Crystal record: Cu2GePSb (P4mm)

Cu2GePSb was derived from Cu2PbPAs (P4mm; itself a randomly generated crystal) by replacing Pb by Ge, then replacing As by Sb.

We optimised the atoms and lattice with plane-wave PBE in VASP, keeping the symmetry. For comparison we relaxed it with the machine-learned potential PET-MAD-S 1.6.

Computing times, on virtual CPUs of a shared server
Method | k-points | One run
PBE (VASP) | 10×10×6 | 2.3 min on 1 CPU
PET-MAD-S 1.6 | n/a | under 1 s on 1 CPU
One run is the wall time to compute the 5-atom cell from scratch, at fixed geometry with those k-points, plus any analysis of its bands, orbitals and charges, which differs between methods.

The density of states is a broadened average over interpolated bands, and can be 20% or more from the value at the Fermi level itself. The formation energy's elemental references include orthorhombic P.

Property | Method and value
Formation energy (eV/atom) | PBE gives 0.127, PET-MAD-S 1.6 gives 0.162
Volume per atom (Å³) | PBE gives 19.89, PET-MAD-S 1.6 gives 18.82
Density of states at E_F (states/eV per atom) | PBE gives 0.34

It has no band gap in PBE.

At 0 K, PET-MAD-S 1.6 finds almost no stiffness against one strain. In PBE it is unstable against its elements.

The crystal is tetragonal (P4mm). Its primitive cell in extended XYZ format, in Å:
5
Lattice="3.6004 0 0 0 3.6004 0 0 0 7.6734" pbc="T T T"
P 0 0 6.312
Cu 1.8 0 4.653
Cu 0 1.8 4.653
Sb 1.8 1.8 2.632
Ge 1.8 1.8 7.074